Relaxed surfaces of IrSiV6 (P-4m2)

Miller indices refer to the conventional cell with roughly a = 4.7 Å, c = 9.4 Å. A slab's termination, or an adsorbate's site, needn't be the most stable one. Unless it was free, the lattice is the bulk crystal's, which may come from another functional.

A (001) slab (4 Ir, 4 Si and 24 V atoms), relaxed in r2SCAN with the first 16 atoms held:
32
Lattice="4.7147 0 0 0 4.7147 0 0 0 32.2096" pbc="T T F"
V 2.357 1.181 11.963
Ir 0 2.357 11.996
V 2.357 3.534 11.963
V 0 0 13.174
Ir 2.357 0 14.351
V 1.181 2.357 14.384
V 3.534 2.357 14.384
V 0 0 15.488
V 2.357 1.183 16.741
Si 0 2.357 16.721
V 2.357 3.532 16.741
V 0 0 17.894
V 1.183 2.357 19.048
V 3.532 2.357 19.048
Si 2.357 0 19.067
V 0 0 20.3
Si 0 2.357 7.305
V 2.357 1.3 7.459
V 2.357 3.415 7.459
V 0 0 8.345
V 1.189 2.357 9.626
V 3.526 2.357 9.626
Si 2.357 0 9.659
V 0 0 10.82
V 2.357 1.175 21.399
Ir 0 2.357 21.418
V 2.357 3.54 21.399
V 0 0 22.698
V 1.157 2.357 23.745
V 3.558 2.357 23.745
Ir 2.357 0 23.858
V 0 0 24.871

A (001) slab (8 Ir, 8 Si and 48 V atoms), relaxed in r2SCAN:
64
Lattice="6.6676 0 0 0 6.6676 0 0 0 33.4427" pbc="T T F"
V 0 0 7.396
Si 4.992 1.676 8.441
Si 1.676 4.992 8.441
V 2.476 0.813 8.548
V 0.813 2.476 8.548
V 5.854 4.192 8.548
V 4.192 5.854 8.548
V 3.334 3.334 9.481
V 0 0 9.598
V 4.167 0.829 10.81
Ir 1.672 1.672 10.844
V 5.839 2.5 10.81
V 0.829 4.167 10.81
Ir 4.995 4.995 10.844
V 2.5 5.839 10.81
V 3.334 3.334 11.946
V 0 0 12.007
V 2.509 0.839 13.227
Ir 5.001 1.667 13.18
V 0.839 2.509 13.227
V 5.829 4.159 13.227
Ir 1.667 5.001 13.18
V 4.159 5.829 13.227
V 0 0 14.329
V 3.334 3.334 14.307
V 4.163 0.829 15.566
Si 1.67 1.67 15.555
V 5.838 2.505 15.566
V 0.829 4.163 15.566
Si 4.997 4.997 15.555
V 2.505 5.838 15.566
V 0 0 16.718
V 3.334 3.334 16.725
V 2.504 0.829 17.876
Si 5.004 1.663 17.888
V 0.829 2.504 17.876
V 5.838 4.163 17.876
Si 1.663 5.004 17.888
V 4.163 5.838 17.876
V 0 0 19.135
V 3.334 3.334 19.114
V 4.173 0.825 20.216
V 5.843 2.495 20.216
V 0.825 4.173 20.216
V 2.495 5.843 20.216
Ir 1.667 1.667 20.263
Ir 5 5 20.263
V 3.334 3.334 21.436
V 0 0 21.497
V 2.505 0.834 22.633
Ir 5.006 1.661 22.598
V 0.834 2.505 22.633
V 5.834 4.163 22.633
Ir 1.661 5.006 22.598
V 4.163 5.834 22.633
V 3.334 3.334 23.845
V 0 0 23.962
V 4.147 0.858 24.895
V 5.81 2.521 24.895
V 0.858 4.147 24.895
V 2.521 5.81 24.895
Si 1.658 1.658 25.001
Si 5.009 5.009 25.001
V 3.334 3.334 26.047

A (100) slab (6 Ir, 6 Si and 36 V atoms), relaxed in r2SCAN with the first 18 atoms held:
48
Lattice="4.7147 0 0 0 9.4414 0 0 0 28.7061" pbc="T T F"
V 2.357 1.21 11.997
V 2.357 5.874 11.995
V 0 0 13.177
V 0 2.315 13.177
Si 2.357 3.548 13.177
V 0 4.721 13.177
V 0 7.127 13.177
Ir 2.357 8.264 13.177
V 2.357 1.21 14.358
V 2.357 5.874 14.36
Ir 0 1.178 15.535
V 1.183 3.567 15.535
V 3.532 3.567 15.535
Si 0 5.894 15.535
V 1.181 8.231 15.535
V 3.534 8.231 15.535
V 2.357 1.21 16.711
V 2.357 5.874 16.709
V 2.357 6.01 7.438
V 0 2.395 8.531
Si 2.357 3.562 8.455
Ir 2.357 8.226 8.467
V 0 9.399 8.525
V 0 4.74 8.642
V 0 7.04 8.591
V 2.357 1.2 9.438
V 2.357 5.846 9.648
Ir 0 1.172 10.792
V 1.175 3.541 10.834
V 3.539 3.541 10.834
V 1.179 8.227 10.819
V 3.535 8.227 10.819
Si 0 5.888 10.892
V 0 2.315 17.905
Si 2.357 3.567 17.857
V 0 4.723 17.86
V 0 7.116 17.867
Ir 2.357 8.263 17.894
V 0 9.436 17.891
V 2.357 1.228 19.093
V 2.357 5.827 19.255
V 1.199 3.524 20.123
V 3.516 3.524 20.123
Si 0 5.88 20.213
V 1.189 8.246 20.174
V 3.526 8.246 20.174
Ir 0 1.17 20.355
V 2.357 1.175 21.325

A (101) slab (6 Ir, 6 Si and 36 V atoms), relaxed in r2SCAN with the first 18 atoms held:
48
Lattice="4.7147 0 0 0 10.5531 0 0 0 26.6901" pbc="T T F"
V 0 6.34 10.974
Si 0 2.113 11.498
V 0 8.411 12.008
V 2.357 1.571 12.54
V 1.181 4.204 12.542
V 3.534 4.204 12.542
V 2.357 6.896 12.571
Si 2.357 9.514 12.559
V 0 0.011 13.083
Ir 0 6.341 13.609
V 0 2.163 14.158
V 2.357 0.514 14.657
Ir 2.357 3.18 14.666
V 2.357 5.845 14.677
V 1.183 8.479 14.677
V 3.532 8.479 14.677
V 0 4.234 15.192
Si 0 0.007 15.716
Si 0 4.265 7.496
V 0 10.509 7.979
V 2.357 3.719 8.248
Si 2.357 1.06 8.369
V 1.196 6.307 8.404
V 3.519 6.307 8.404
V 2.357 9.069 8.371
V 0 2.079 8.894
Ir 0 8.45 9.276
V 0 4.222 9.999
V 2.357 2.64 10.385
V 2.357 8.016 10.433
V 1.197 0.034 10.468
V 3.518 0.034 10.468
Ir 2.357 5.295 10.452
V 0 6.303 16.257
V 1.188 2.091 16.74
V 3.527 2.091 16.74
Si 2.357 7.444 16.709
V 2.357 4.792 16.789
V 2.357 9.988 16.754
V 0 8.497 17.366
Ir 0 4.197 17.979
V 0 0.1 18.336
V 1.254 6.377 18.709
V 3.461 6.377 18.709
V 2.357 3.636 18.811
V 2.357 8.912 18.815
Ir 2.357 1.02 18.883
V 0 2.021 19.289

A (102) slab (8 Ir, 8 Si and 48 V atoms), relaxed in r2SCAN with the first 20 atoms held:
64
Lattice="4.7147 0 0 0 13.3436 0 0 0 27.9439" pbc="T T F"
Ir 0 2.516 12.304
Si 2.357 5.859 12.31
Si 0 9.184 12.3
Ir 2.357 12.527 12.307
V 0 0.017 13.139
V 0 6.689 13.139
V 2.357 8.341 13.118
V 2.357 1.708 13.159
V 1.183 4.207 13.992
V 3.532 4.207 13.992
V 1.181 10.838 13.952
V 3.534 10.838 13.952
V 2.357 0.039 14.83
V 0 1.655 14.775
V 2.357 6.669 14.791
V 0 8.391 14.839
Si 2.357 2.527 15.646
Si 0 5.853 15.636
Ir 2.357 9.196 15.643
Ir 0 12.528 15.639
V 1.403 4.323 7.423
V 3.312 4.323 7.423
V 2.357 6.834 8.215
V 2.357 0.08 8.304
V 0 1.612 8.265
V 0 8.318 8.294
Ir 2.357 2.513 8.923
Ir 0 5.942 8.85
Si 2.357 9.186 9.017
Si 0 12.533 8.985
V 0 3.334 9.773
V 0 9.959 9.823
V 2.357 11.741 9.779
V 2.357 5.141 9.864
V 1.17 0.828 10.636
V 3.545 0.828 10.636
V 1.201 7.546 10.691
V 3.514 7.546 10.691
V 0 5.004 11.384
V 2.357 10.014 11.433
V 0 11.709 11.441
V 2.357 3.369 11.487
V 2.357 4.983 16.443
V 0 3.377 16.487
V 0 10.026 16.488
V 2.357 11.703 16.512
V 1.186 7.495 17.245
V 3.529 7.495 17.245
V 1.176 0.88 17.32
V 3.539 0.88 17.32
V 2.357 3.36 18.134
V 0 11.757 18.138
V 0 5.087 18.181
V 2.357 10.029 18.165
Si 0 2.555 18.911
Ir 2.357 5.944 18.957
Si 2.357 12.569 18.951
Ir 0 9.079 19.062
V 2.357 1.694 19.615
V 0 0.194 19.67
V 0 6.673 19.698
V 2.357 8.361 19.706
V 0.947 10.972 20.502
V 3.767 10.972 20.502

A (210) slab (10 Ir, 10 Si and 60 V atoms), relaxed in r2SCAN with the first 32 atoms held:
80
Lattice="9.4414 0 0 0 10.5424 0 0 0 24.5771" pbc="T T F"
V 0 2.108 10.443
V 2.315 2.108 10.443
V 4.721 2.108 10.443
V 7.127 2.108 10.443
V 1.21 4.745 10.445
V 5.874 4.746 10.446
Ir 1.178 7.38 10.443
Si 5.894 7.38 10.443
V 1.21 10.014 10.441
V 5.874 10.013 10.439
V 3.567 6.322 10.972
V 8.231 6.324 10.971
Si 3.548 0 11.497
Ir 8.264 0 11.497
V 3.567 4.221 12.022
V 8.231 4.219 12.023
V 1.21 5.797 12.549
V 5.874 5.796 12.548
V 1.21 0.528 12.553
V 5.874 0.529 12.555
Ir 1.178 3.163 12.551
Si 5.894 3.163 12.551
V 0 8.434 12.551
V 2.315 8.434 12.551
V 4.721 8.434 12.551
V 7.127 8.434 12.551
V 3.567 2.105 13.08
V 8.231 2.107 13.079
Si 3.548 6.325 13.605
Ir 8.264 6.325 13.605
V 3.567 0.004 14.131
V 8.231 0.002 14.132
Ir 8.258 8.378 7.434
Si 3.541 8.372 7.514
V 8.261 2.052 7.91
V 3.47 2.133 7.979
V 1.199 9.051 8.233
Ir 1.173 1.1 8.315
V 5.907 8.844 8.328
Si 5.877 1.042 8.368
V 5.927 3.632 8.417
V 1.208 3.704 8.362
V 0.092 6.349 8.397
V 2.295 6.34 8.394
V 4.731 6.34 8.499
V 7.08 6.352 8.488
V 3.558 0.015 8.876
V 8.22 0.045 8.857
Ir 8.268 4.22 9.246
Si 3.542 4.201 9.451
V 8.233 8.464 9.9
V 3.588 8.456 10.002
V 1.222 1.632 14.641
V 4.725 4.225 14.637
Si 5.902 9.455 14.55
V 5.888 1.577 14.679
V 0.003 4.211 14.65
V 2.333 4.225 14.652
V 7.117 4.188 14.657
V 1.231 6.895 14.707
V 5.854 6.885 14.692
Ir 1.189 9.467 14.673
V 3.613 8.423 15.249
V 8.195 8.411 15.245
Si 3.551 2.157 15.651
Ir 8.283 2.085 15.863
V 3.571 6.242 16.155
V 8.229 6.277 16.211
V 4.781 0.021 16.5
V 7.075 10.433 16.546
V 0.209 0.007 16.704
V 2.239 0.066 16.72
V 1.226 2.659 16.729
V 5.956 2.688 16.673
V 5.876 8.092 16.68
Ir 1.186 5.248 16.813
Si 5.888 5.282 16.754
V 1.237 7.783 16.79
V 3.48 4.229 17.149
V 8.278 4.287 17.154

A (201) slab (10 Ir, 10 Si and 60 V atoms), relaxed in r2SCAN with the first 32 atoms held:
80
Lattice="4.7147 0 0 0 19.4624 0 0 0 25.7202" pbc="T T F"
V 0 16.075 10.733
V 1.181 7.415 11
V 3.534 7.415 11
Ir 2.357 17.178 11.008
V 0 18.32 11.294
V 2.357 4.844 11.569
Ir 0 9.732 11.579
V 2.357 14.573 11.577
V 0 1.104 11.854
Si 2.357 2.3 12.153
V 1.183 12.05 12.158
V 3.532 12.05 12.158
V 0 3.438 12.437
V 2.357 9.479 12.728
Si 0 14.307 12.721
V 2.357 19.209 12.732
V 0 5.772 13.02
Ir 2.357 6.875 13.295
V 1.181 16.575 13.287
V 3.534 16.575 13.287
V 0 8.018 13.581
V 2.357 4.271 13.864
V 2.357 14.004 13.856
Ir 0 18.892 13.866
V 0 10.264 14.141
V 1.183 1.748 14.445
V 3.532 1.748 14.445
Si 2.357 11.46 14.44
V 0 12.598 14.724
Si 0 4.005 15.008
V 2.357 8.906 15.019
V 2.357 18.639 15.016
V 0 2.438 7.529
Si 2.357 3.451 7.651
V 1.239 13.183 7.816
V 3.476 13.183 7.816
V 0 4.397 8.023
V 2.357 0.957 8.203
V 2.357 10.699 8.198
Si 0 15.447 8.191
V 0 6.893 8.586
Ir 2.357 8.098 8.714
V 1.183 17.701 8.787
V 3.532 17.701 8.787
V 0 9.133 9.016
V 2.357 15.129 9.117
Ir 0 0.546 9.178
V 2.357 5.505 9.178
V 0 11.393 9.463
V 1.196 2.885 9.934
V 3.519 2.885 9.934
Si 2.357 12.592 9.958
V 0 13.741 10.189
V 2.357 0.363 10.417
V 2.357 10.074 10.429
Si 0 5.144 10.476
V 0 14.925 15.268
V 1.186 6.267 15.562
V 3.529 6.267 15.562
Ir 2.357 16.04 15.576
V 0 17.206 15.865
V 2.357 3.67 16.17
V 2.357 13.376 16.18
Ir 0 8.605 16.291
V 0 0.007 16.45
V 1.218 10.918 16.639
V 3.497 10.918 16.639
Si 2.357 1.161 16.725
V 0 2.357 16.897
V 2.357 8.285 17.261
Si 0 13.143 17.25
V 2.357 18.036 17.409
V 0 4.607 17.501
V 1.224 15.373 17.751
V 3.491 15.373 17.751
Ir 2.357 5.754 17.871
V 0 6.805 18.045
V 2.357 12.986 18.336
Ir 0 17.636 18.298
V 2.357 3.369 18.355

A (114) slab (12 Ir, 12 Si and 72 V atoms), relaxed in r2SCAN:
96
Lattice="6.6676 0 0 0 16.3391 0 0 0 25.2063" pbc="T T F"
V 0.745 1.454 7.442
V 2.615 5.577 7.536
V 0.743 9.63 7.54
V 2.611 13.661 7.563
V 3.439 2.66 7.741
Ir 5.015 0.696 7.837
Ir 5.024 4.729 7.825
V 0.056 6.66 7.822
V 6.587 14.966 7.777
Si 5 8.756 7.909
V 3.275 10.721 7.858
Si 5.036 12.849 7.855
V 2.423 0.104 8.225
V 0.949 4.212 8.346
V 0.925 12.239 8.314
V 2.378 8.229 8.357
V 4.149 14.989 9.134
V 5.836 2.844 9.247
V 5.888 10.845 9.22
V 4.12 6.809 9.269
Ir 1.658 2.073 9.704
V 3.297 4.075 9.679
V 0.026 8.154 9.729
V 3.331 12.221 9.672
Ir 1.635 14.331 9.709
V 6.666 16.302 9.673
Si 1.669 6.164 9.8
Si 1.665 10.213 9.793
V 4.166 1.438 10.21
V 5.876 5.494 10.224
V 4.143 9.539 10.191
V 5.799 13.594 10.182
V 0.83 12.263 11.123
V 2.496 0.047 11.157
V 0.837 4.13 11.192
V 2.514 8.163 11.164
V 6.667 1.367 11.572
Si 5.006 3.433 11.645
Si 4.99 7.486 11.647
Ir 4.992 11.584 11.649
V 3.324 13.63 11.613
Ir 4.982 15.678 11.597
V 3.342 5.454 11.655
V 6.656 9.563 11.688
V 2.512 2.761 12.131
V 0.819 6.809 12.136
V 2.501 10.89 12.128
V 0.81 15.021 12.136
V 4.153 1.395 13.07
V 5.846 5.443 13.075
V 4.144 9.523 13.07
V 5.835 13.653 13.078
V 3.322 14.98 13.518
Si 1.656 0.718 13.559
V 0.009 2.75 13.551
Si 1.673 4.771 13.562
V 3.333 6.837 13.635
Ir 1.648 8.866 13.61
V 6.658 10.913 13.593
Ir 1.658 12.959 13.557
V 5.847 0.041 14.042
V 4.171 4.074 14.014
V 5.829 8.157 14.05
V 4.163 12.281 14.083
V 2.542 2.711 14.982
V 0.833 6.766 14.997
V 2.465 10.949 15.025
V 0.809 15.004 15.015
Si 5.002 2.04 15.406
Si 4.998 14.33 15.413
V 3.359 0.05 15.477
V 6.631 4.129 15.528
Ir 4.992 6.131 15.503
V 3.332 8.241 15.533
Ir 4.969 10.213 15.497
V 6.665 12.323 15.535
V 0.786 1.395 15.938
V 2.502 5.36 15.96
V 2.554 13.699 15.986
V 0.815 9.555 16.073
V 5.712 16.314 16.85
V 4.283 3.992 16.86
V 4.259 12.304 16.892
V 5.757 8.1 16.981
V 6.609 13.822 17.348
Si 1.667 15.787 17.298
V 3.39 1.544 17.384
Ir 1.69 3.475 17.382
Ir 1.682 7.508 17.369
V 3.253 9.578 17.43
Si 1.702 11.694 17.351
V 0.106 5.544 17.466
V 5.945 10.882 17.643
V 5.949 2.627 17.671
V 4.076 14.914 17.666
V 4.079 6.75 17.765

A (212) slab (12 Ir, 12 Si and 72 V atoms), relaxed in r2SCAN with the first 32 atoms held:
96
Lattice="10.5424 0 0 2.1085 10.3403 0 0 0 25.1786" pbc="T T F"
V 10.542 4.299 11.142
V 4.215 5.62 11.13
V 6.325 9.47 11.142
V 8.43 0.398 11.154
Si 2.108 0.63 11.626
V 2.637 3.195 11.637
Ir 5.271 3.224 11.622
V 7.906 3.193 11.634
Ir 8.434 5.805 11.624
V 3.688 8.415 11.609
V 8.963 8.418 11.616
Si 11.597 8.399 11.62
V 6.329 0.827 12.114
V 10.542 2.186 12.086
V 2.11 6.049 12.091
V 6.325 7.273 12.123
V 4.213 1.258 13.08
V 6.325 5.159 13.067
V 10.541 6.48 13.056
V 2.108 10.329 13.067
Ir 1.054 4.084 13.547
Ir 4.217 6.665 13.549
V 4.746 9.278 13.541
Si 7.38 9.258 13.545
V 10.013 9.275 13.534
Si 8.434 1.49 13.551
V 3.689 4.053 13.559
V 8.962 4.055 13.562
V 2.112 1.686 14.039
V 6.325 3.046 14.011
V 8.436 6.909 14.016
V 2.108 8.133 14.048
V 8.27 2.628 7.386
V 2.216 3.766 7.489
V 4.205 7.936 7.54
V 8.628 9.076 7.501
V 5.724 1.332 7.793
V 0.475 1.411 7.764
Ir 3.14 1.424 7.821
Ir 6.273 4.012 7.835
V 6.672 6.647 7.818
V 1.481 6.68 7.815
Si 9.467 6.649 7.886
Si 2.009 9.26 7.864
V 10.576 4.284 8.215
V 8.357 0.539 8.288
V 4.271 5.739 8.319
V 6.476 9.386 8.309
V 4.249 3.448 9.177
V 8.439 4.736 9.214
V 10.516 8.64 9.237
V 4.233 9.896 9.19
V 2.643 7.53 9.642
V 7.874 7.572 9.641
V 1.519 2.282 9.695
V 6.815 2.292 9.745
Ir 9.482 2.375 9.67
Ir 2.122 4.924 9.685
Si 5.293 7.568 9.767
Si 8.438 10.126 9.773
V 4.218 1.299 10.142
V 6.338 5.223 10.165
V 10.556 6.403 10.197
V 2.124 10.307 10.218
V 6.285 0.856 14.976
V 10.542 2.081 14.991
V 2.114 6.007 14.985
V 6.321 7.359 14.988
Si 4.213 2.343 15.419
Si 3.148 10.1 15.393
V 4.777 4.912 15.521
V 10.068 4.911 15.505
Ir 7.352 4.969 15.477
Ir 10.527 7.506 15.496
V 5.78 10.176 15.488
V 11.101 10.168 15.49
V 4.196 7.806 15.929
V 8.427 2.598 15.954
V 2.148 3.856 15.964
V 8.393 9.013 16.05
V 2.141 1.577 16.788
V 6.202 2.968 16.864
V 8.42 6.739 16.935
V 2.06 8.29 16.866
V 10.164 0.569 17.349
Si 7.416 0.711 17.303
Si 10.612 3.172 17.317
V 4.842 0.75 17.355
V 11.19 5.717 17.398
Ir 3.16 5.945 17.368
V 5.767 5.994 17.434
Ir 6.352 8.441 17.364
V 4.032 3.54 17.641
V 10.328 8.668 17.626
V 8.521 4.611 17.666
V 4.173 9.71 17.669

A (211) slab (10 Ir, 10 Si and 60 V atoms), relaxed in r2SCAN with the first 32 atoms held:
80
Lattice="10.5424 0 0 -4.217 9.6739 0 0 0 24.5812" pbc="T T F"
Si 6.325 7.36 10.368
V 8.434 1.379 10.623
V 0.528 0.198 10.889
Ir 3.163 0.229 10.88
V 5.797 0.197 10.885
V 2.107 2.675 10.875
V 0.004 7.456 10.885
V 4.217 8.794 11.128
Ir 6.325 2.758 11.396
V 4.217 6.445 11.652
V 0.002 2.905 11.902
Si -1.054 5.301 11.908
V 1.58 5.319 11.9
V 6.854 5.32 11.907
V -2.112 7.686 11.917
V 4.217 4.097 12.177
Si 2.108 7.82 12.426
V 4.217 1.838 12.681
V 1.58 0.656 12.943
V 6.853 0.657 12.947
Ir 9.488 0.689 12.938
V 8.432 3.135 12.933
V 6.329 7.915 12.942
V 0 9.253 13.186
Ir 2.108 3.217 13.453
V 0 6.905 13.71
V 6.327 3.364 13.96
V 2.637 5.78 13.965
Si 5.271 5.76 13.966
V 7.905 5.778 13.958
V 4.213 8.146 13.975
V 0 4.557 14.234
Ir 4.156 1.875 7.434
V 2.111 5.666 7.849
V 8.419 2.001 7.927
Si 7.328 4.332 7.893
V -0.666 4.448 7.939
V 4.598 4.386 7.871
V 6.537 6.796 7.956
V 2.149 3.334 8.243
Si -0.069 6.943 8.395
V 2.104 0.923 8.625
V 0.58 9.426 8.734
V 6.342 2.223 8.829
V 5.792 9.286 8.806
Ir 3.223 9.44 8.812
V 4.356 6.957 8.856
V -2.156 8.361 9.135
Ir 0.003 2.26 9.207
V -2.121 5.999 9.618
V 4.243 2.463 9.85
V 0.542 4.86 9.797
V 5.764 4.889 9.827
V 2.148 7.285 9.803
Si 3.195 4.867 9.946
V 8.443 3.652 10.135
Si -2.095 8.269 14.422
V 0.014 2.274 14.723
V 2.674 1.094 15.021
V 7.989 1.104 15.001
Ir 5.25 1.155 15.017
V 4.194 3.642 15.042
V 2.088 8.391 15.007
V -4.164 9.651 15.232
V 6.373 7.299 15.617
Ir 8.43 3.666 15.655
V 2.069 3.885 15.962
Si 1.065 6.237 16.004
V 3.827 6.191 15.982
V -1.552 6.315 15.996
V -0.131 8.605 15.97
V 6.289 4.944 16.102
Si 4.302 8.71 16.457
V 6.404 2.488 16.837
V -0.003 4.074 16.885
V -2.314 9.009 16.851
V 9.124 1.456 16.998
V 3.611 1.682 17.02
Ir 1.072 1.763 17.034
V 6.497 0.47 17.107

A (210) slab (20 Ir, 20 Si and 120 V atoms), relaxed in r2SCAN:
160
Lattice="9.4414 0 0 0 21.0848 0 0 0 25.1024" pbc="T T F"
Ir 8.265 18.919 7.436
Si 3.541 18.891 7.522
V 8.261 2.052 7.903
V 8.27 12.584 7.933
V 3.444 2.139 7.981
V 3.487 12.649 7.962
V 1.193 19.575 8.209
Ir 1.168 1.096 8.303
V 1.229 9.095 8.3
Ir 1.181 11.63 8.286
Si 5.885 11.589 8.338
V 5.906 19.359 8.345
Si 5.865 1.05 8.366
V 5.934 3.64 8.433
V 1.218 3.699 8.365
V 0.203 6.322 8.388
V 2.235 6.269 8.368
V 5.868 8.755 8.416
V 1.217 14.221 8.377
V 5.936 14.184 8.421
V 0.103 16.889 8.413
V 2.292 16.867 8.42
V 4.742 16.884 8.548
V 7.079 16.908 8.534
V 4.762 6.31 8.615
V 7.061 6.435 8.558
V 3.555 0.006 8.87
V 8.218 0.044 8.853
V 3.562 10.632 8.94
V 8.223 10.591 8.87
Ir 8.268 4.238 9.22
Ir 8.282 14.767 9.248
Si 3.538 4.192 9.479
Si 3.55 14.731 9.47
V 8.186 8.452 9.845
V 3.604 8.449 9.855
V 8.228 19.01 9.911
V 3.599 18.991 10.01
V 2.323 2.111 10.436
V 7.106 2.139 10.425
V 9.438 2.106 10.429
V 5.876 4.755 10.434
Ir 1.178 7.399 10.416
V 1.223 9.974 10.383
V 5.843 9.972 10.392
V 7.113 12.675 10.441
V 9.44 12.654 10.449
V 5.885 15.295 10.428
V 1.239 20.509 10.393
V 5.848 20.525 10.403
V 4.711 2.109 10.465
V 1.207 4.697 10.462
V 4.717 12.64 10.462
V 2.325 12.651 10.453
V 1.217 15.259 10.455
Ir 1.177 17.939 10.454
Si 5.909 17.938 10.536
Si 5.892 7.403 10.567
V 3.541 6.347 10.984
V 8.225 6.318 10.957
V 3.564 16.872 11.002
V 8.225 16.866 10.987
Si 3.534 0.009 11.501
Ir 8.27 0.024 11.475
Si 3.533 10.529 11.49
Ir 8.264 10.542 11.457
V 8.225 4.212 11.991
V 8.223 14.754 12
V 3.569 4.224 12.06
V 3.568 14.771 12.066
V 5.881 0.544 12.501
V 1.188 5.798 12.542
V 0.008 8.427 12.533
V 2.312 8.419 12.535
V 7.147 8.428 12.546
V 1.193 11.071 12.55
V 5.88 11.086 12.499
V 4.704 18.976 12.544
V 1.188 0.528 12.56
Ir 1.157 3.163 12.551
Si 5.9 3.163 12.551
V 5.881 5.781 12.602
V 4.704 8.435 12.558
Ir 1.159 13.705 12.551
Si 5.895 13.705 12.551
V 1.193 16.339 12.553
V 5.88 16.324 12.603
V 0.008 18.983 12.569
V 2.312 18.992 12.567
V 7.147 18.982 12.556
V 3.569 2.101 13.043
V 3.568 12.64 13.036
V 8.225 2.113 13.112
V 8.223 12.656 13.103
Si 3.534 6.316 13.602
Ir 8.27 6.301 13.627
Si 3.533 16.882 13.613
Ir 8.264 16.868 13.645
V 8.225 0.008 14.145
V 3.564 10.538 14.1
V 8.225 10.544 14.115
V 3.541 21.063 14.118
Si 5.892 20.007 14.536
V 1.207 1.629 14.641
V 4.711 4.216 14.637
Ir 1.177 9.471 14.649
Si 5.909 9.473 14.566
V 1.217 12.151 14.647
V 2.325 14.759 14.65
V 4.717 14.77 14.641
V 5.876 1.571 14.668
V 2.323 4.215 14.666
V 7.106 4.186 14.678
V 9.438 4.219 14.674
V 1.239 6.902 14.709
V 5.848 6.885 14.7
V 5.885 12.115 14.675
V 7.113 14.735 14.661
V 9.44 14.757 14.654
V 1.223 17.436 14.719
V 5.843 17.438 14.711
Ir 1.178 20.011 14.687
V 3.599 8.419 15.093
V 8.228 8.4 15.192
V 3.604 18.961 15.247
V 8.186 18.959 15.257
Si 3.538 2.133 15.624
Si 3.55 12.679 15.632
Ir 8.268 2.087 15.882
Ir 8.282 12.643 15.854
V 3.555 6.319 16.233
V 8.218 6.282 16.249
V 3.562 16.778 16.162
V 8.223 16.819 16.232
V 4.762 0.015 16.488
V 7.061 20.975 16.544
V 4.742 10.526 16.554
V 7.079 10.502 16.568
V 0.203 0.003 16.714
V 2.235 0.056 16.735
V 1.218 2.626 16.738
V 5.934 2.685 16.669
Si 5.865 5.275 16.736
V 0.103 10.521 16.69
V 2.292 10.544 16.683
V 1.217 13.19 16.726
V 5.936 13.226 16.681
V 5.868 18.655 16.687
Ir 1.168 5.23 16.799
V 5.906 8.051 16.757
Ir 1.181 15.78 16.816
Si 5.885 15.821 16.764
V 1.229 18.315 16.802
V 1.193 7.835 16.893
V 3.444 4.186 17.122
V 3.487 14.761 17.141
V 8.261 4.273 17.199
V 8.27 14.826 17.169
Si 3.541 8.519 17.58
Ir 8.265 8.491 17.667
